Relaxed structures from a DFT study of perovskite BaSnO3; (110) film at +2% biaxial strain

They can include metastable forms, forms that only their symmetry keeps from distorting, and reference structures, such as a clean host or a free molecule. Many lattices were held, and may come from another functional. Learned potentials proposed many of the starting structures, and made any amorphous part.

A crystal, started in the perovskite structure (BaSnO3), relaxed in PBEsol while clamped as a (110) film:
{"group": "Cmmm", "cell": {"a": 5.759, "b": 5.947, "c": 4.205}, "sites": [["Ba", "2a", 0, 0, 0], ["O", "2b", 0, 0.5, 0], ["O", "4f", 0.25, 0.25, 0.5], ["Sn", "2c", 0, 0.5, 0.5]]}

A crystal, started in the perovskite structure (BaSnO3), relaxed in PBEsol while clamped as a (110) film:
{"group": "Ibam", "cell": {"a": 5.752, "b": 5.947, "c": 8.41}, "sites": [["Ba", "4a", 0, 0, 0.25], ["O", "4b", 0, 0.5, 0.25], ["O", "8j", 0.2282, 0.2284, 0], ["Sn", "4d", 0, 0.5, 0]]}

A crystal, started in the perovskite structure (BaSnO3), relaxed in r2SCAN+rVV10 while clamped as a (110) film:
{"group": "Cmmm", "cell": {"a": 5.76, "b": 5.944, "c": 4.203}, "sites": [["Ba", "2d", 0, 0, 0.5], ["O", "2c", 0, 0.5, 0.5], ["O", "4e", 0.25, 0.25, 0], ["Sn", "2b", 0, 0.5, 0]]}

A crystal, started in the perovskite structure (BaSnO3), relaxed in LDA while clamped as a (110) film:
{"group": "Ibam", "cell": {"a": 5.699, "b": 5.893, "c": 8.334}, "sites": [["Ba", "4a", 0, 0, 0.25], ["O", "4b", 0, 0.5, 0.25], ["O", "8j", 0.2302, 0.2305, 0], ["Sn", "4d", 0, 0.5, 0]]}
